Relaxed structures: Mo0.75W0.25Se2 on GeSe

In the stack, the two sheets are strained by up to about 3% to share a cell.

The stack (Ge18Mo12Se50W4), relaxed in r2SCAN+rVV10:
84
Lattice="11.4085 0 0 0 13.4888 0 0 0 23.2575" pbc="T T F"
Ge 1.904 2.51 6.985
Ge 5.699 2.505 6.995
Ge 9.507 2.505 6.997
Ge 1.899 7.015 7
Ge 5.706 7.01 7.002
Ge 9.505 7.011 6.983
Ge 1.901 11.485 6.993
Ge 5.705 11.487 6.999
Ge 9.506 11.493 6.989
Se 3.805 4.24 7.114
Se 7.603 4.225 7.101
Se 11.406 4.233 7.123
Se 3.805 8.732 7.124
Se 7.606 8.739 7.098
Se 11.403 8.736 7.125
Se 0.006 13.22 7.13
Se 3.802 13.213 7.08
Se 7.598 13.221 7.129
Se 1.912 2.008 9.452
Se 5.691 1.996 9.476
Se 9.507 1.991 9.482
Se 1.894 6.498 9.477
Se 5.717 6.489 9.484
Se 9.497 6.482 9.451
Se 1.904 10.972 9.476
Se 5.701 10.981 9.484
Se 9.507 11.012 9.455
Ge 0.007 0.27 9.608
Ge 3.797 0.253 9.558
Ge 7.602 0.271 9.612
Ge 7.608 4.739 9.582
Ge 3.8 4.766 9.592
Ge 11.407 4.753 9.6
Ge 3.804 9.246 9.612
Ge 7.616 9.258 9.575
Ge 11.397 9.258 9.604
Se 9.816 0.165 12.935
Se 6.971 1.855 12.938
Se 4.111 3.534 12.937
Se 9.816 3.547 12.937
Se 1.258 5.22 12.945
Se 6.96 5.236 12.947
Se 4.109 6.913 12.936
Se 9.819 6.918 12.947
Se 1.264 8.604 12.937
Se 6.957 8.598 12.944
Se 4.107 10.288 12.94
Se 9.817 10.276 12.948
Se 1.252 11.979 12.942
Se 6.967 11.974 12.935
Se 4.113 0.173 12.951
Se 1.248 1.855 12.953
Mo 0.305 0.168 14.602
W 6.028 0.171 14.592
Mo 3.168 1.861 14.599
Mo 8.878 1.851 14.592
W 0.311 3.543 14.598
Mo 6.015 3.54 14.592
Mo 3.174 5.219 14.592
Mo 8.877 5.234 14.596
Mo 0.316 6.917 14.594
W 6.015 6.917 14.596
Mo 3.172 8.604 14.594
Mo 8.872 8.592 14.6
W 0.32 10.285 14.593
Mo 6.014 10.29 14.592
Mo 3.168 11.968 14.594
Mo 8.875 11.975 14.593
Se 4.115 0.169 16.245
Se 9.811 0.168 16.249
Se 6.966 1.855 16.244
Se 4.113 3.54 16.249
Se 9.813 3.542 16.248
Se 1.26 5.227 16.245
Se 6.961 5.231 16.244
Se 4.109 6.911 16.246
Se 1.261 8.604 16.246
Se 6.957 8.601 16.248
Se 4.11 10.287 16.247
Se 9.818 10.284 16.246
Se 1.258 11.97 16.249
Se 6.964 11.975 16.244
Se 1.255 1.859 16.251
Se 9.819 6.913 16.251
